Relaxed crystal structures

Sc3Co2Ga9 (Immm), relaxed in r2SCAN:
{"group": "Immm", "cell": {"a": 4.048, "b": 9.271, "c": 11.744}, "sites": [["Sc", "2a", 0, 0, 0], ["Sc", "4i", 0, 0, 0.3027], ["Co", "4h", 0, 0.169, 0.5], ["Ga", "2d", 0.5, 0, 0.5], ["Ga", "8l", 0, 0.2864, 0.1339], ["Ga", "8l", 0, 0.3659, 0.3524]]}

Sc3Ni2Ga9 (Immm), relaxed in r2SCAN:
{"group": "Immm", "cell": {"a": 3.989, "b": 9.581, "c": 11.695}, "sites": [["Sc", "2a", 0, 0, 0], ["Sc", "4i", 0, 0, 0.3152], ["Ni", "4h", 0, 0.2041, 0.5], ["Ga", "2d", 0.5, 0, 0.5], ["Ga", "8l", 0, 0.2851, 0.1292], ["Ga", "8l", 0, 0.3718, 0.3439]]}

Dy3Co2Ga9 (Immm), relaxed in r2SCAN:
{"group": "Immm", "cell": {"a": 4.16, "b": 9.386, "c": 12.199}, "sites": [["Dy", "2a", 0, 0, 0], ["Dy", "4i", 0, 0, 0.3043], ["Co", "4h", 0, 0.1783, 0.5], ["Ga", "2d", 0.5, 0, 0.5], ["Ga", "8l", 0, 0.2834, 0.1315], ["Ga", "8l", 0, 0.3627, 0.3491]]}

Tm3Ni2Ga9 (Immm), relaxed in r2SCAN:
{"group": "Immm", "cell": {"a": 4.088, "b": 9.676, "c": 11.939}, "sites": [["Tm", "2a", 0, 0, 0], ["Tm", "4i", 0, 0, 0.3188], ["Ni", "4h", 0, 0.217, 0.5], ["Ga", "2d", 0.5, 0, 0.5], ["Ga", "8l", 0, 0.2811, 0.1253], ["Ga", "8l", 0, 0.3701, 0.3393]]}

Sc3Ni2Zn9 (Immm), relaxed in r2SCAN:
{"group": "Immm", "cell": {"a": 4.198, "b": 9.111, "c": 11.178}, "sites": [["Sc", "2a", 0, 0, 0], ["Sc", "4i", 0, 0, 0.2977], ["Ni", "4h", 0, 0.153, 0.5], ["Zn", "2d", 0.5, 0, 0.5], ["Zn", "8l", 0, 0.2774, 0.1313], ["Zn", "8l", 0, 0.3644, 0.3582]]}

Sc3Zn11 (Immm), relaxed in r2SCAN:
{"group": "Immm", "cell": {"a": 4.178, "b": 8.885, "c": 12.062}, "sites": [["Sc", "2a", 0, 0, 0], ["Sc", "4i", 0, 0, 0.29], ["Zn", "4h", 0, 0.1763, 0.5], ["Zn", "2d", 0.5, 0, 0.5], ["Zn", "8l", 0, 0.2802, 0.1379], ["Zn", "8l", 0, 0.3638, 0.3437]]}
